Relaxed crystal structures

Ni4Sn3 (Pm), relaxed in r2SCAN:
{"group": "Pm", "cell": {"a": 7.021, "b": 5.121, "c": 24.195, "beta": 90.2}, "sites": [["Ni", "1a", 0, 0, 0], ["Ni", "1a", -0.0046, 0, 0.3313], ["Ni", "1a", 0.0019, 0, 0.6656], ["Ni", "1a", 0.4958, 0, 0.7484], ["Ni", "1a", 0.4918, 0, 0.081], ["Ni", "1a", 0.497, 0, 0.4164], ["Ni", "1b", 0.182, 0.5, 0.5802], ["Ni", "1b", 0.1804, 0.5, 0.9148], ["Ni", "2c", 0.3238, 0.2474, 0.332], ["Ni", "2c", 0.3301, 0.2495, 0.6646], ["Ni", "2c", 0.3284, 0.2498, 0.9987], ["Ni", "2c", 0.3376, 0.2537, 0.1659], ["Ni", "2c", 0.3457, 0.2549, 0.8321], ["Ni", "2c", 0.3466, 0.2548, 0.498], ["Ni", "2c", 0.8237, 0.2444, 0.7485], ["Ni", "2c", 0.8247, 0.2457, 0.4134], ["Ni", "2c", 0.822, 0.2465, 0.0835], ["Ni", "2c", 0.8366, 0.2518, 0.2486], ["Ni", "2c", 0.8539, 0.2526, 0.5817], ["Ni", "2c", 0.8522, 0.2525, 0.9161], ["Sn", "1a", 0.1457, 0, 0.7591], ["Sn", "1a", 0.1415, 0, 0.0934], ["Sn", "1a", 0.1456, 0, 0.4243], ["Sn", "1a", 0.1774, 0, 0.2434], ["Sn", "1a", 0.1882, 0, 0.5765], ["Sn", "1a", 0.1866, 0, 0.9109], ["Sn", "1a", 0.6419, 0, 0.3226], ["Sn", "1a", 0.6506, 0, 0.6555], ["Sn", "1a", 0.649, 0, 0.9892], ["Sn", "1a", 0.6748, 0, 0.1704], ["Sn", "1a", 0.6841, 0, 0.8374], ["Sn", "1a", 0.6872, 0, 0.5036], ["Sn", "1b", -0.0032, 0.5, 0.1659], ["Sn", "1b", -0.0021, 0.5, 0.3318], ["Sn", "1b", 0.4984, 0.5, 0.7472], ["Sn", "1b", 0.4992, 0.5, 0.4129], ["Sn", "1b", 0.4965, 0.5, 0.0819], ["Sn", "1b", 0.4982, 0.5, 0.2496], ["Sn", "1b", 0.5345, 0.5, 0.5821], ["Sn", "1b", 0.5331, 0.5, 0.9161], ["Sn", "1b", 0.9911, 0.5, 0.8266], ["Sn", "1b", 0.9928, 0.5, 0.4917], ["Sn", "1b", 0.9939, 0.5, 0.0057], ["Sn", "1b", 0.9955, 0.5, 0.6708]]}

ThNiSn (F-43m), relaxed in r2SCANh:
{"group": "F-43m", "cell": {"a": 6.55}, "sites": [["Th", "4a", 0, 0, 0], ["Ni", "4c", 0.25, 0.25, 0.25], ["Sn", "4b", 0.5, 0.5, 0.5]]}

Hf3TaNi4GaSn3 (P-42m), relaxed in r2SCAN:
{"group": "P-42m", "cell": {"a": 5.987, "c": 5.991}, "sites": [["Ta", "1a", 0, 0, 0], ["Hf", "1d", 0.5, 0.5, 0], ["Hf", "2f", 0.5, 0, 0.5], ["Ga", "1c", 0, 0, 0.5], ["Sn", "1b", 0.5, 0.5, 0.5], ["Sn", "2e", 0.5, 0, 0], ["Ni", "4n", 0.2427, 0.2427, 0.2471]]}

Hf3TaNi4AlSn3 (P-42m), relaxed in r2SCAN:
{"group": "P-42m", "cell": {"a": 5.998, "c": 5.996}, "sites": [["Ta", "1a", 0, 0, 0], ["Hf", "1d", 0.5, 0.5, 0], ["Hf", "2f", 0.5, 0, 0.5], ["Al", "1c", 0, 0, 0.5], ["Sn", "1b", 0.5, 0.5, 0.5], ["Sn", "2e", 0.5, 0, 0], ["Ni", "4n", 0.2417, 0.2417, 0.2481]]}

Hf3TaNi4InSn3 (P-42m), relaxed in r2SCAN:
{"group": "P-42m", "cell": {"a": 6.046, "c": 6.042}, "sites": [["Ta", "1a", 0, 0, 0], ["Hf", "1d", 0.5, 0.5, 0], ["Hf", "2f", 0.5, 0, 0.5], ["In", "1c", 0, 0, 0.5], ["Sn", "1b", 0.5, 0.5, 0.5], ["Sn", "2e", 0.5, 0, 0], ["Ni", "4n", 0.2474, 0.2474, 0.2422]]}

Hf2Ta2Ni4ZnSn3 (P-42m), relaxed in r2SCAN:
{"group": "P-42m", "cell": {"a": 5.956, "c": 5.946}, "sites": [["Hf", "1a", 0, 0, 0], ["Hf", "1d", 0.5, 0.5, 0], ["Ta", "2f", 0.5, 0, 0.5], ["Zn", "1c", 0, 0, 0.5], ["Sn", "1b", 0.5, 0.5, 0.5], ["Sn", "2e", 0.5, 0, 0], ["Ni", "4n", 0.25, 0.25, 0.2591]]}

Hf3TaNi4InSn3 (P-4m2), relaxed in r2SCAN:
{"group": "P-4m2", "cell": {"a": 4.274, "c": 12.084}, "sites": [["Ta", "1a", 0, 0, 0], ["In", "1b", 0.5, 0.5, 0], ["Hf", "2f", 0.5, 0.5, 0.2491], ["Sn", "2e", 0, 0, 0.2471], ["Hf", "1d", 0, 0, 0.5], ["Sn", "1c", 0.5, 0.5, 0.5], ["Ni", "2g", 0, 0.5, 0.1214], ["Ni", "2g", 0, 0.5, 0.6263]]}

Hf3TaNi4InSn3 (P-4m2), relaxed in r2SCAN:
{"group": "P-4m2", "cell": {"a": 4.274, "c": 24.166}, "sites": [["Ta", "2g", 0, 0.5, 0.0617], ["In", "2g", 0, 0.5, 0.9396], ["Hf", "2g", 0, 0.5, 0.8149], ["Hf", "2g", 0, 0.5, 0.3107], ["Hf", "2g", 0, 0.5, 0.563], ["Sn", "2g", 0, 0.5, 0.1847], ["Sn", "2g", 0, 0.5, 0.6891], ["Sn", "2g", 0, 0.5, 0.4369], ["Ni", "1a", 0, 0, 0], ["Ni", "2f", 0.5, 0.5, 0.1214], ["Ni", "2e", 0, 0, 0.2477], ["Ni", "2f", 0.5, 0.5, 0.3739], ["Ni", "1d", 0, 0, 0.5]]}
